Relaxed point defects in Zr6RuSn2 (P-62m)

Each is one defect in a periodic cell, named by the atoms that it adds and removes. Nearby atoms may have rearranged, and its site needn't be the most stable one. Unless it was free, the lattice is the bulk crystal's, which may come from another functional.

One interstitial N atom (NRu6Sn12Zr36), relaxed in r2SCAN with the lattice free:
55
Lattice="4.0182 -6.9598 -7.1269 -8.0016 0.0234 -7.1301 3.9806 6.9413 -7.13" pbc="T T T"
Zr -0.878 -1.646 -19.486
Zr 1.897 -0.044 -19.486
N 0.635 -1.062 -17.788
Ru -0.375 0.687 -17.805
Zr -0.88 -1.66 -16.11
Zr 1.91 -0.049 -16.11
Zr -1.012 1.791 -15.681
Zr -2.343 -4.141 -14.34
Zr 4.79 -0.023 -14.34
Zr -2.427 4.241 -14.251
Ru -3.931 6.847 -14.33
Zr 1.633 -2.791 -14.152
Ru 0.077 -0.096 -14.172
Zr -3.202 0.002 -14.181
Zr 1.632 2.792 -14.181
Sn -3.987 -2.3 -12.524
Sn 4.019 2.322 -12.524
Sn -3.979 2.352 -12.455
Sn -0.015 4.641 -12.455
Sn -0.044 -4.667 -12.419
Sn 4.097 -2.277 -12.419
Zr -0.983 -1.745 -12.432
Zr 2.036 -0.002 -12.432
Zr -0.96 1.7 -12.441
Zr -2.564 -4.164 -10.69
Zr 1.626 -2.779 -10.697
Zr -3.172 0.006 -10.693
Ru 0.025 -0.005 -10.691
Zr 4.921 0.157 -10.69
Zr 1.614 2.769 -10.693
Zr -2.339 4.09 -10.665
Zr 3.039 -5.225 -8.969
Sn -0.041 -4.64 -8.955
Sn 4.072 -2.266 -8.955
Zr -5.974 0.03 -8.972
Zr 2.993 5.207 -8.972
Sn -3.966 -2.27 -8.856
Zr -0.963 -1.712 -8.885
Zr 1.997 -0.003 -8.885
Sn -3.945 2.336 -8.875
Sn 3.981 2.318 -8.856
Sn -0.018 4.603 -8.875
Zr -0.95 1.684 -8.835
Zr 1.604 -2.74 -7.187
Zr -3.191 0.022 -7.089
Ru 0.022 0 -7.078
Zr 1.609 2.793 -7.089
Zr 3.026 -5.203 -5.714
Zr -0.975 -1.728 -5.316
Zr 2.017 -0.001 -5.316
Zr -0.986 1.745 -5.322
Zr 1.705 -2.915 -3.564
Ru 0.014 0.013 -3.564
Zr -3.182 -0.015 -3.53
Zr 1.637 2.767 -3.53
